Relaxed structures: Fm-3m ScS(100) on P4/nmm ZrS(001)

1 cell of ScS(100) on 1 of ZrS(001), with [01-1] along [100]; the film is strained by −2.4% and −2.4% in the plane and +0.8% along its normal. The learned potential PET-MAD placed the film on the substrate, for up to three pairs of terminations. DFT then relaxed up to 6 Å on each side of the interface, with the rest of the substrate held and the rest of the film rigid, and the same atoms of each slab alone.

The slab of P4/nmm ZrS(001) alone (6 S and 6 Zr atoms), relaxed in r2SCAN+rVV10:
12
Lattice="3.592 0 0 0 3.592 0 0 0 28" pbc="T T F"
S 1.79 3.582 6.649
Zr 3.586 1.785 7.373
Zr 1.796 3.581 9.316
S 0.001 1.786 10.026
S 1.796 0 12.345
Zr 0 1.796 12.967
Zr 1.796 0 15.035
S 0 1.796 15.657
S 1.797 3.591 17.93
Zr 0.001 1.795 18.432
Zr 1.796 3.59 20.484
S 0.001 1.794 21.128
